Relaxed surfaces of Lu3Mg2Ge2GaO12 (I41/acd)

Miller indices refer to the conventional cell with roughly a = 12.2 Å, c = 12.2 Å. A slab's termination, or an adsorbate's site, needn't be the most stable one. Unless it was free, the lattice is the bulk crystal's, which may come from another functional.

A (001) slab (8 Ga, 16 Ge, 24 Lu, 16 Mg and 96 O atoms), relaxed in r2SCAN with the first 60 atoms held:
160
Lattice="12.1895 0 0 0 12.1895 0 0 0 27.4621" pbc="T T F"
O 7.26 2.293 11.91
O 4.93 3.801 11.91
O 11.024 8.388 11.91
O 1.165 9.896 11.91
Lu 1.506 0 12.203
Ge 4.56 0 12.203
Lu 7.6 0 12.203
Ge 10.655 0 12.203
Mg 3.047 3.047 12.203
Mg 9.142 3.047 12.203
Ge 1.534 6.095 12.203
Lu 4.589 6.095 12.203
Ge 7.629 6.095 12.203
Lu 10.684 6.095 12.203
Mg 3.047 9.142 12.203
Mg 9.142 9.142 12.203
O 1.165 2.293 12.497
O 11.024 3.801 12.497
O 4.93 8.388 12.497
O 7.26 9.896 12.497
O 9.52 1.136 12.922
O 2.67 4.959 12.922
O 8.765 7.231 12.922
O 3.425 11.053 12.922
O 5.69 0.678 13.362
O 6.499 5.417 13.362
O 0.404 6.772 13.362
O 11.785 11.512 13.362
Ga 0 3.047 13.731
Lu 6.095 3.047 13.731
Lu 0 9.142 13.731
Ga 6.095 9.142 13.731
O 3.725 2.643 14.1
O 8.464 3.452 14.1
O 2.37 8.738 14.1
O 9.82 9.547 14.1
O 1.911 0.378 14.54
O 10.278 5.717 14.54
O 4.184 6.472 14.54
O 8.006 11.812 14.54
O 11.436 1.882 14.966
O 0.754 4.213 14.966
O 6.849 7.977 14.966
O 5.341 10.307 14.966
Mg 0 0 15.259
Mg 6.095 0 15.259
Ge 3.047 1.513 15.259
Lu 9.142 1.542 15.259
Lu 3.047 4.553 15.259
Ge 9.142 4.582 15.259
Mg 0 6.095 15.259
Mg 6.095 6.095 15.259
Ge 3.047 7.608 15.259
Lu 9.142 7.636 15.259
Lu 3.047 10.648 15.259
Ge 9.142 10.676 15.259
O 6.849 1.882 15.552
O 5.341 4.213 15.552
O 11.436 7.977 15.552
O 0.754 10.307 15.552
O 9.32 2.72 7.763
Ga 11.171 3.049 7.849
O 2.017 9.785 7.844
O 3.421 3.307 7.918
Lu 12.159 9.192 7.896
O 9.992 8.749 7.996
O 11.118 4.765 8.198
O 4.128 11.854 8.414
O 10.231 0.194 8.475
O 1.901 5.82 8.492
O 8.047 6.48 8.454
O 0.199 2.063 8.667
Ge 2.943 4.51 9.04
O 5.167 7.828 9.005
O 6.994 10.446 8.968
Ge 2.904 10.77 9.01
Ge 9.252 1.512 9.101
Ge 9.19 7.616 9.098
Mg 12.085 0.148 9.223
Lu 3.344 1.598 9.204
Lu 8.976 4.655 9.249
Mg 0.039 6.045 9.188
Mg 6.112 6.086 9.2
Lu 9.03 10.641 9.236
Mg 6.018 12.136 9.198
Lu 3.127 7.569 9.272
O 0.591 7.946 9.395
O 6.923 4.25 9.49
O 11.617 10.394 9.457
O 5.354 1.764 9.607
O 1.814 12.011 9.73
O 7.974 0.561 9.784
O 4.146 5.563 9.842
O 10.305 6.497 9.922
O 3.495 9.609 10.201
O 9.913 2.706 10.265
O 2.252 3.396 10.299
O 8.519 8.714 10.297
Lu 6.104 9.132 10.435
Ga 6.115 3.061 10.614
Ga 0.004 9.142 10.73
Lu 0.076 3.023 10.788
O 0.396 5.384 11.04
O 11.783 0.727 11.081
O 6.508 6.758 11.059
O 5.672 11.475 11.074
O 9.526 11.068 11.445
O 3.391 1.126 11.537
O 8.789 4.957 11.52
O 2.643 7.244 11.466
O 1.932 6.442 15.931
O 10.239 11.874 15.934
O 4.19 0.379 16
O 7.963 5.678 15.997
O 2.405 2.647 16.387
O 9.7 3.401 16.402
O 3.802 8.742 16.402
O 8.376 9.561 16.442
Lu 6.032 9.145 16.648
Ga 6.104 3.061 16.72
Ga 12.162 9.165 16.883
Lu 0.059 3.116 16.991
O 0.602 0.59 17.12
O 11.651 5.382 17.078
O 6.431 11.561 17.214
O 5.782 6.864 17.267
O 3.598 4.934 17.525
O 9.505 7.191 17.595
O 1.28 8.362 17.822
O 2.784 10.992 17.829
O 10.852 10.009 17.87
O 4.873 2.436 18.012
O 8.779 0.919 18.05
O 7.347 3.548 18.077
Lu 10.946 0.04 18.233
Lu 4.523 0.111 18.204
Mg 2.911 3.081 18.218
Lu 7.668 5.98 18.243
Mg 9.339 3.028 18.29
Lu 1.412 6.178 18.279
Mg 3.037 9.007 18.3
Mg 9.246 9.058 18.278
O 11.017 2.159 18.417
Ge 10.668 6.028 18.393
Ge 4.588 6.086 18.369
Ge 1.586 0.014 18.489
O 1.292 4.03 18.469
Ge 7.463 12.134 18.544
O 5.073 9.836 18.818
O 2.818 1.184 18.995
O 9.409 4.927 18.99
O 3.42 7.163 19.06
O 7.607 8.008 19.193
O 8.002 10.656 19.385
O 5.706 5.194 19.458
O 11.834 6.62 19.48
O 6.311 0.813 19.588
Lu 6.054 3.038 19.565
Ga 6.629 9.421 19.56
O 0.375 11.736 19.591

A (110) slab (8 Ga, 16 Ge, 24 Lu, 16 Mg and 96 O atoms), relaxed in r2SCAN:
160
Lattice="10.5658 0 0 -3.4968 9.9704 0 0 0 32.4785" pbc="T T F"
O 2.246 2.826 7.557
Mg 5.026 0.142 7.833
O 2.987 0.031 7.877
O 6.405 1.39 8.126
O 5.174 8.856 8.106
O -0.197 7.055 8.205
Mg 3.158 4.325 8.301
Ge 2.096 1.49 8.599
O -1.097 3.72 8.563
O 2.147 5.858 8.593
Ge -0.973 8.437 8.757
Lu 7.211 3.19 8.859
Lu 5.921 7.15 8.908
O -2.688 8.326 8.91
O 4.862 4.83 9.065
O 7.398 5.348 9.251
O 0.545 1.043 9.353
Lu 0.206 5.319 9.408
O 2.046 9.059 9.363
Lu 4.133 9.85 9.537
Ga 2.508 7.249 9.745
Ga -0.585 2.47 9.789
O 3 1.835 10.041
O 8.269 1.918 10.206
O 4.258 7.614 10.252
O -0.538 8.971 10.432
O 5.665 2.842 10.698
Ge 4.681 4.312 10.775
Ge 7.813 5.74 10.884
Lu 4.461 0.654 11.006
O 0.241 3.541 11.037
O 6.895 7.224 11.04
Lu -2.688 9.185 10.995
O -1.045 6.03 11.128
O 1.541 6.592 11.15
O 2.994 4.2 11.19
O 6.566 0.45 11.746
O 5.785 9.551 11.68
Mg 1.929 2.618 11.792
Mg 7.181 2.408 11.964
Mg 0.009 7.548 11.971
Mg 5.222 7.534 12.029
O 7.633 4.442 12.052
O 5.054 5.459 12.081
O 0.896 0.913 12.557
O 3.521 1.681 12.729
O -1.68 8.335 12.796
O 0.961 9.158 12.776
Lu -0.804 4.439 12.938
Lu 2.677 5.59 12.873
Ge 9.75 0.695 12.963
O 8.882 2.217 13.022
O 3.537 7.801 13.066
Ge 2.685 9.335 13.063
O 1.365 3.728 13.503
O 0.508 6.282 13.556
O 6.29 2.71 13.782
O 6.118 7.291 13.85
Lu 2.66 0.036 14.105
Ga 4.466 2.52 14.099
Lu 6.205 4.99 14.059
Ga 7.939 7.484 14.143
O 8.351 5.692 14.35
O 4.071 4.303 14.363
O 9.346 0.092 14.57
O 3.145 9.951 14.64
Ge 0.947 3.148 15.114
O -0.775 3.502 15.13
Lu 7.989 1.906 15.175
O 2.668 6.508 15.18
Ge 0.951 6.855 15.158
Lu 4.446 8.076 15.205
O 3.982 1.337 15.447
O 1.306 1.453 15.432
O 0.569 8.545 15.494
O -2.112 8.677 15.456
O 7.155 3.872 16.059
O 5.288 6.087 16.058
Mg 0.037 0.025 16.221
Mg -1.706 4.991 16.238
Mg 3.577 4.991 16.241
Mg 5.319 0.025 16.258
O 1.872 3.872 16.419
O 0.005 6.087 16.421
O 9.265 1.337 17.032
O 6.588 1.453 17.046
O 5.852 8.545 16.984
O 3.171 8.677 17.023
Lu 2.706 1.906 17.304
O 4.508 3.502 17.348
O 7.951 6.508 17.298
Ge 6.234 6.855 17.32
Lu -0.837 8.076 17.274
Ge 6.23 3.148 17.364
O -2.138 9.951 17.838
O 4.063 0.092 17.909
O -1.212 4.303 18.115
O 3.068 5.692 18.129
Ga 2.656 7.484 18.336
Lu 7.943 0.036 18.373
Ga -0.817 2.52 18.379
Lu 0.922 4.99 18.419
O 0.835 7.291 18.629
O 1.007 2.71 18.697
O 5.791 6.282 18.922
O 6.647 3.728 18.976
O -1.746 7.801 19.413
Ge -2.598 9.335 19.416
Ge 4.467 0.695 19.516
O 3.599 2.217 19.456
Lu 4.479 4.439 19.54
Lu 7.96 5.59 19.606
O 8.804 1.681 19.749
O 3.603 8.335 19.683
O 6.244 9.158 19.702
O 6.179 0.913 19.921
O 2.35 4.442 20.427
O -0.229 5.459 20.398
Mg -0.061 7.534 20.449
Mg 1.898 2.408 20.515
Mg 5.292 7.548 20.507
O 1.283 0.45 20.733
Mg 7.212 2.618 20.687
O 0.503 9.551 20.798
O 8.277 4.2 21.289
O 6.824 6.592 21.329
O 5.524 3.541 21.441
O 4.238 6.03 21.351
O 1.612 7.224 21.439
Lu 9.744 0.654 21.472
Lu 2.595 9.185 21.483
Ge 2.53 5.74 21.595
Ge -0.602 4.312 21.704
O 0.382 2.842 21.781
O 4.745 8.971 22.047
O -1.025 7.614 22.226
O 2.986 1.918 22.273
O 8.283 1.835 22.437
Ga 4.698 2.47 22.689
Ga 7.791 7.249 22.733
Lu -1.15 9.85 22.941
O 5.828 1.043 23.126
Lu 5.489 5.319 23.07
O 7.329 9.059 23.116
O 2.115 5.348 23.227
O -0.421 4.83 23.414
Lu 1.928 3.19 23.619
Lu 0.638 7.15 23.57
O 2.595 8.326 23.569
Ge 4.31 8.437 23.722
Ge 7.379 1.49 23.88
O 4.186 3.72 23.915
O 7.43 5.858 23.885
Mg 8.441 4.325 24.178
O 5.086 7.055 24.274
O 1.122 1.39 24.352
O -0.109 8.856 24.372
O 8.27 0.031 24.601
Mg 10.309 0.142 24.645
O 7.529 2.826 24.922

A (001) slab (8 Ga, 16 Ge, 24 Lu, 16 Mg and 96 O atoms), relaxed in r2SCAN with the first 64 atoms held:
160
Lattice="12.1895 0 0 0 12.1895 0 0 0 27.0929" pbc="T T F"
O 8.765 1.136 11.485
O 3.425 4.959 11.485
O 9.52 7.231 11.485
O 2.67 11.053 11.485
O 4.93 2.293 11.91
O 7.26 3.801 11.91
O 1.165 8.388 11.91
O 11.024 9.896 11.91
Ge 1.534 0 12.203
Lu 4.589 0 12.203
Ge 7.629 0 12.203
Lu 10.684 0 12.203
Mg 3.047 3.047 12.203
Mg 9.142 3.047 12.203
Lu 1.506 6.095 12.203
Ge 4.56 6.095 12.203
Lu 7.6 6.095 12.203
Ge 10.655 6.095 12.203
Mg 3.047 9.142 12.203
Mg 9.142 9.142 12.203
O 11.024 2.293 12.497
O 1.165 3.801 12.497
O 7.26 8.388 12.497
O 4.93 9.896 12.497
O 2.67 1.136 12.922
O 9.52 4.959 12.922
O 3.425 7.231 12.922
O 8.765 11.053 12.922
O 6.499 0.678 13.362
O 5.69 5.417 13.362
O 11.785 6.772 13.362
O 0.404 11.512 13.362
Ga 0 3.047 13.731
Lu 6.095 3.047 13.731
Lu 0 9.142 13.731
Ga 6.095 9.142 13.731
O 8.464 2.643 14.1
O 3.725 3.452 14.1
O 9.82 8.738 14.1
O 2.37 9.547 14.1
O 10.278 0.378 14.54
O 1.911 5.717 14.54
O 8.006 6.472 14.54
O 4.184 11.812 14.54
O 0.754 1.882 14.966
O 11.436 4.213 14.966
O 5.341 7.977 14.966
O 6.849 10.307 14.966
Mg 0 0 15.259
Mg 6.095 0 15.259
Lu 3.047 1.542 15.259
Ge 9.142 1.513 15.259
Ge 3.047 4.582 15.259
Lu 9.142 4.553 15.259
Mg 0 6.095 15.259
Mg 6.095 6.095 15.259
Lu 3.047 7.636 15.259
Ge 9.142 7.608 15.259
Lu 9.142 10.648 15.259
Ge 3.047 10.676 15.259
O 5.341 1.882 15.552
O 6.849 4.213 15.552
O 0.754 7.977 15.552
O 11.436 10.307 15.552
Ga 0 3.047 7.402
Ga 6.095 9.142 7.402
O 3.948 2.582 7.918
Lu 6.095 3.047 7.908
O 8.242 3.512 7.918
O 2.147 8.677 7.918
Lu 0 9.142 7.908
O 10.043 9.607 7.918
O 1.983 0.302 8.43
O 10.206 5.793 8.43
O 4.111 6.397 8.43
O 8.078 11.887 8.43
O 11.359 1.893 8.801
O 0.831 4.202 8.801
O 6.925 7.988 8.801
O 5.264 10.296 8.801
Ge 3.123 1.491 9.043
Ge 9.067 4.604 9.043
Ge 2.972 7.586 9.043
Ge 9.218 10.699 9.043
Mg 0.093 0.166 9.215
Mg 12.096 5.928 9.215
Mg 6.001 6.261 9.215
Mg 6.188 12.023 9.215
Lu 9.176 1.531 9.292
Lu 3.014 4.564 9.292
Lu 9.109 7.625 9.292
Lu 3.081 10.659 9.292
O 6.715 1.81 9.407
O 5.474 4.285 9.407
O 11.569 7.904 9.407
O 0.621 10.38 9.407
O 4.259 0.35 9.78
O 7.931 5.745 9.78
O 1.836 6.444 9.78
O 10.354 11.84 9.78
O 2.461 2.617 10.226
O 9.729 3.478 10.226
O 3.634 8.711 10.226
O 8.556 9.573 10.226
Lu 0 3.047 10.717
Lu 6.095 9.142 10.717
Ga 6.095 3.047 10.755
Ga 0 9.142 10.755
O 0.442 0.729 11.034
O 11.748 5.366 11.034
O 5.653 6.823 11.034
O 6.536 11.461 11.034
O 8.016 0.328 15.883
O 4.173 5.766 15.883
O 10.268 6.423 15.883
O 1.921 11.861 15.883
O 9.814 2.656 16.363
O 2.375 3.439 16.363
O 8.47 8.751 16.363
O 3.719 9.533 16.363
Ga 6.095 3.047 16.849
Ga 0 9.142 16.849
Lu 0 3.047 16.977
Lu 6.095 9.142 16.977
O 11.715 0.7 17.09
O 0.475 5.394 17.09
O 6.569 6.795 17.09
O 5.62 11.489 17.09
O 3.508 1.226 17.586
O 8.681 4.869 17.586
O 2.586 7.32 17.586
O 9.603 10.964 17.586
O 7.336 2.185 17.818
O 4.853 3.91 17.818
O 10.948 8.279 17.818
O 1.242 10.005 17.818
Lu 7.546 0.032 18.271
Mg 9.128 2.944 18.269
Mg 3.062 3.15 18.269
Lu 4.643 6.063 18.271
Lu 10.738 6.127 18.271
Mg 9.157 9.039 18.269
Mg 3.033 9.245 18.269
Lu 1.451 12.158 18.271
Ge 10.667 0.002 18.356
Ge 1.523 6.093 18.356
Ge 7.617 6.097 18.356
Ge 4.572 12.188 18.356
O 1.308 2.196 18.484
O 10.882 3.899 18.484
O 4.787 8.291 18.484
O 7.402 9.994 18.484
O 9.414 1.058 18.947
O 2.775 5.037 18.947
O 8.87 7.153 18.947
O 3.32 11.131 18.947
O 5.8 0.517 19.458
O 6.39 5.578 19.458
O 0.295 6.612 19.458
O 11.894 11.672 19.458

A (101) slab (8 Ga, 16 Ge, 24 Lu, 16 Mg and 96 O atoms), relaxed in r2SCAN with the first 91 atoms held:
160
Lattice="10.5658 0 0 3.5345 9.9571 0 0 0 33.2818" pbc="T T F"
O 1.717 0.75 11.935
O 2.653 3.264 11.865
O 10.593 4.245 11.949
O 5.31 4.579 12.143
O 6.954 0.257 12.215
Ga 7.906 1.852 12.169
Ge 4.379 3.092 12.161
Lu 4.39 6.831 12.169
Lu 11.446 8.083 12.181
O 2.23 6.228 12.63
O 13.609 8.78 12.716
O 7.859 9.775 12.909
O 7.936 5.142 12.95
Lu 11.415 2.487 13.247
Ge 9.662 4.971 13.247
Lu 7.9 7.466 13.247
Ge 6.146 9.949 13.247
O 10.078 6.654 13.544
O 5.737 8.277 13.586
O 4.752 2.526 13.779
O 7.429 2.438 13.865
Lu 6.138 0.604 14.326
Lu 6.133 4.331 14.314
Ga 2.623 5.583 14.326
O 4.444 5.946 14.28
Ge 13.199 9.321 14.334
O 11.487 8.941 14.352
O 10.034 3.85 14.545
O 10.08 1.048 14.63
O 2.196 1.089 14.559
O 2.146 3.819 14.664
O 8.857 8.558 15.078
O 7 6.334 15.165
Mg 3.497 2.469 15.405
Mg 8.78 2.469 15.405
Mg 5.264 7.448 15.405
Mg 10.547 7.448 15.405
O 3.528 8.562 15.645
O 12.237 6.337 15.732
O 4.848 1.119 16.146
O 7.479 3.891 16.18
O 7.525 1.088 16.265
O 4.797 3.85 16.251
Lu 0.861 0.608 16.497
Lu 11.421 4.335 16.484
Ge 7.895 5.575 16.476
O 9.607 5.955 16.458
O 6.085 8.95 16.531
Ga 7.906 9.313 16.484
O 10.131 2.5 16.945
O 2.242 2.413 17.031
O 4.791 6.619 17.224
O 11.016 8.241 17.266
Lu 6.144 2.451 17.563
Ge 4.382 4.947 17.563
Lu 13.194 7.43 17.563
Ge 11.432 9.925 17.563
O 2.669 5.12 17.901
O 13.158 9.754 17.86
O 7.485 6.116 18.095
O 8.299 8.668 18.181
Ge 2.615 1.846 18.649
Ga 9.654 3.087 18.642
O 10.605 4.681 18.595
Lu 9.648 6.813 18.629
Lu 6.138 8.065 18.642
O 1.684 0.359 18.667
O 6.967 0.694 18.861
O 4.341 1.674 18.946
O 5.277 4.188 18.875
O 7.833 3.227 18.98
O 3.978 7.966 19.394
O 11.826 6.96 19.48
Mg 7.012 4.952 19.721
Mg 12.295 4.952 19.721
Mg 8.78 9.93 19.721
Mg 14.063 9.93 19.721
O 10.047 1.938 20.047
O 2.198 2.943 19.961
O 6.192 6.677 20.461
O 9.684 8.23 20.495
O 8.748 5.716 20.566
O 7.058 9.21 20.58
Lu 7.887 1.839 20.799
Lu 4.377 3.091 20.812
O 3.42 5.223 20.846
Ga 4.371 6.817 20.799
Ge 11.41 8.058 20.792
O 12.341 9.545 20.774
O 5.726 1.236 21.26
O 6.539 3.788 21.346
O 3.76 6.087 7.75
O 12.104 8.777 7.797
O 8.34 1.753 8.638
O 3.992 3.137 8.655
Ge 8.019 0.018 8.909
Ge 4.292 4.882 8.868
Lu 2.717 7.46 8.969
Lu 6.207 2.483 9.222
O 6.014 4.706 9.21
O 6.305 0.243 9.253
O 0.546 1.227 9.551
O 11.747 3.65 9.604
O 8.785 5.236 9.77
O 7.065 9.786 9.842
Lu 2.532 1.951 9.86
Lu 9.777 2.88 9.912
Ge 9.738 6.537 10.181
O 11.447 6.61 10.178
Ga 6.129 8.381 10.231
O 3.503 5.641 10.327
O 4.335 8.259 10.298
O 12.32 9.219 10.384
O 7.53 3.058 10.84
O 4.847 1.967 10.921
Mg 6.985 4.996 10.935
Mg 8.817 9.942 10.944
Mg 10.532 0.05 11.067
Mg 1.788 4.901 11.061
O 9.274 7.832 11.24
O 6.579 7.001 11.356
O 9.724 1.739 11.881
O 0.873 0.135 21.584
O 11.359 4.764 21.56
Ge 9.622 4.923 21.841
Lu 7.87 7.439 21.845
Lu 11.389 2.452 21.859
Ge 6.153 9.95 21.865
O 2.985 1.681 22.172
O 9.244 3.256 22.21
O 11.804 7.554 22.442
O 3.901 7.315 22.563
Lu 2.532 5.541 22.872
Lu 13.278 9.338 22.876
Ga 6.096 0.58 22.992
Ge 6.149 4.354 22.997
O 7.951 0.894 23.059
O 4.407 3.987 23.105
O 6.495 8.824 23.145
O 9.238 5.997 23.16
O 6.515 6.07 23.182
O 9.187 8.735 23.173
O 10.487 1.408 23.819
O 1.811 3.515 23.798
Mg 10.464 7.362 24.018
Mg 3.492 2.306 24.057
Mg 8.719 2.564 24.062
Mg 5.266 7.532 24.056
O 7.116 3.73 24.29
O 5.042 1.139 24.367
O 11.891 6.056 24.627
O 3.871 8.911 24.708
Ga 11.188 4.427 24.866
Lu 7.851 9.049 25.006
Lu 7.969 5.807 25.081
Ge 0.84 0.59 25.156
O 2.555 0.852 25.214
O 9.558 3.98 25.323
O 6.565 7.368 25.483
O 9.218 7.458 25.505

A (100) slab (8 Ga, 16 Ge, 24 Lu, 16 Mg and 96 O atoms), relaxed in r2SCAN with the first 64 atoms held:
160
Lattice="12.1895 0 0 0 12.2221 0 0 0 27.4295" pbc="T T F"
O 3.452 1.159 11.524
O 8.738 4.952 11.524
O 2.643 7.27 11.524
O 9.547 11.064 11.524
O 7.231 2.337 11.824
O 4.959 3.774 11.824
O 11.053 8.448 11.824
O 1.136 9.885 11.824
Lu 1.542 0 12.202
Ge 4.582 0 12.202
Lu 7.636 0 12.202
Ge 10.676 0 12.202
Mg 3.047 3.056 12.202
Mg 9.142 3.056 12.202
Ge 1.513 6.111 12.202
Lu 4.553 6.111 12.202
Ge 7.608 6.111 12.202
Lu 10.648 6.111 12.202
Mg 3.047 9.167 12.202
Mg 9.142 9.167 12.202
O 1.136 2.337 12.579
O 11.053 3.774 12.579
O 4.959 8.448 12.579
O 7.231 9.885 12.579
O 9.547 1.159 12.879
O 2.643 4.952 12.879
O 8.738 7.27 12.879
O 3.452 11.064 12.879
O 5.717 0.719 13.338
O 6.472 5.392 13.338
O 0.378 6.83 13.338
O 11.812 11.503 13.338
Ge 0 3.056 13.715
Lu 6.095 3.056 13.743
Lu 0 9.167 13.743
Ge 6.095 9.167 13.715
O 3.801 2.762 14.084
O 8.388 3.349 14.084
O 2.293 8.873 14.084
O 9.896 9.46 14.084
O 1.882 0.293 14.495
O 10.307 5.818 14.495
O 4.213 6.404 14.495
O 7.977 11.929 14.495
O 11.512 1.897 14.845
O 0.678 4.214 14.845
O 6.772 8.008 14.845
O 5.417 10.325 14.845
Mg 0 0 15.249
Mg 6.095 0 15.249
Ga 3.047 1.528 15.249
Lu 9.142 1.528 15.249
Lu 3.047 4.583 15.249
Ga 9.142 4.583 15.249
Mg 0 6.111 15.249
Mg 6.095 6.111 15.249
Ga 3.047 7.639 15.249
Lu 9.142 7.639 15.249
Lu 3.047 10.694 15.249
Ga 9.142 10.694 15.249
O 6.772 1.897 15.653
O 5.417 4.214 15.653
O 11.512 8.008 15.653
O 0.678 10.325 15.653
Ge 0 3.056 7.419
Lu 6.095 3.056 7.896
O 10.093 8.783 7.941
Lu 0 9.167 7.891
O 2.097 9.55 7.941
O 8.223 2.725 7.962
O 3.967 3.386 7.962
O 10.274 0.193 8.442
O 1.916 5.918 8.442
O 8.007 6.265 8.454
O 4.183 12.068 8.454
O 0.695 1.916 8.637
O 11.495 4.195 8.637
O 5.234 7.92 8.859
O 6.955 10.413 8.859
Ga 9.171 7.582 9.033
Ga 3.019 10.751 9.033
Ga 9.138 1.501 9.064
Ga 3.051 4.61 9.064
Mg 12.097 0.128 9.245
Mg 0.092 5.983 9.245
Mg 6.157 6.258 9.242
Lu 3.144 7.68 9.234
Lu 9.045 10.653 9.234
Mg 6.032 12.075 9.242
Lu 3.069 1.536 9.259
Lu 9.121 4.575 9.259
O 5.514 1.863 9.546
O 6.676 4.248 9.546
O 0.551 7.961 9.542
O 11.639 10.373 9.542
O 10.365 6.339 9.833
O 1.825 11.995 9.833
O 7.946 0.356 9.908
O 4.243 5.755 9.908
O 9.888 2.739 10.274
O 2.301 3.372 10.274
O 8.501 8.773 10.288
O 3.689 9.56 10.288
Lu 6.095 9.167 10.405
Lu 0 3.056 10.641
Ge 6.095 3.056 10.735
Ge 0 9.167 10.725
O 11.804 0.761 11.086
O 0.386 5.35 11.086
O 6.485 6.827 11.086
O 5.704 11.506 11.086
O 4.201 0.258 15.962
O 7.989 5.853 15.962
O 1.899 6.364 15.971
O 10.291 11.969 15.971
O 2.336 2.786 16.382
O 9.853 3.325 16.382
O 3.807 8.894 16.383
O 8.383 9.439 16.383
Ge 6.095 3.056 16.844
Ge 0 9.167 16.836
Lu 6.095 9.167 16.765
Lu 0 3.056 16.941
O 0.515 0.744 17.076
O 11.675 5.367 17.076
O 5.694 6.912 17.113
O 6.495 11.421 17.113
O 8.563 1.178 17.718
O 3.626 4.933 17.718
O 4.919 2.25 17.83
O 7.271 3.861 17.83
O 9.56 7.29 17.771
O 1.203 8.383 17.795
O 10.986 9.95 17.795
O 2.63 11.044 17.771
Lu 4.568 0.102 18.19
Mg 3.085 3.02 18.232
Mg 9.105 3.092 18.232
Lu 7.621 6.009 18.19
Lu 1.507 6.153 18.186
Mg 3.01 9.1 18.209
Mg 9.18 9.234 18.209
Lu 10.682 12.18 18.186
Ge 1.525 0.09 18.389
Ge 10.665 6.021 18.389
Ge 4.621 6.241 18.401
Ge 7.568 12.092 18.401
O 10.884 2.157 18.459
O 1.305 3.954 18.459
O 7.3 8.555 18.751
O 4.889 9.778 18.751
O 3.305 7.257 18.941
O 8.884 11.076 18.941
O 2.777 1.171 18.956
O 9.412 4.94 18.956
O 11.953 6.496 19.448
O 0.237 11.838 19.448
O 6.295 0.149 19.545
O 5.894 5.962 19.545
Ge 6.095 9.167 19.895
